Relaxed surfaces of Pt13Au3Ti4 (P-3m1)

Miller indices refer to the conventional cell with roughly a = 5.6 Å, c = 22.9 Å. A slab's termination, or an adsorbate's site, needn't be the most stable one. Unless it was free, the lattice is the bulk crystal's, which may come from another functional.

A (0001) slab (6 Au, 26 Pt and 8 Ti atoms), relaxed in r2SCAN:
40
Lattice="5.5888 0 0 -2.7944 4.8401 0 0 0 35.091" pbc="T T F"
Au 1.384 0.799 7.327
Au 4.205 0.799 7.327
Au 2.794 3.242 7.327
Pt 0 3.227 7.379
Pt 2.794 0.004 9.733
Pt 1.4 2.418 9.733
Pt 4.188 2.418 9.733
Ti 0 0 9.761
Pt 0 1.598 11.933
Ti 2.794 1.613 11.902
Pt -1.411 4.041 11.933
Pt 1.411 4.041 11.933
Ti 0 0 14.123
Pt 2.794 0.003 14.187
Pt 1.4 2.418 14.187
Pt 4.189 2.418 14.187
Pt 0 1.607 16.428
Ti 2.794 1.613 16.353
Pt -1.403 4.036 16.428
Pt 1.403 4.036 16.428
Pt 1.392 0.804 18.663
Pt 4.197 0.804 18.663
Ti 0 3.227 18.738
Pt 2.794 3.233 18.663
Pt -1.394 2.422 20.904
Pt 1.394 2.422 20.904
Pt 0 4.837 20.904
Ti 0 0 20.968
Pt 1.384 0.799 23.157
Pt 4.205 0.799 23.157
Ti 0 3.227 23.189
Pt 2.794 3.242 23.157
Ti 0 0 25.329
Pt -1.394 2.422 25.358
Pt 1.394 2.422 25.358
Pt 0 4.836 25.358
Pt 2.794 1.613 27.712
Au 0 1.598 27.764
Au -1.41 4.041 27.764
Au 1.41 4.041 27.764
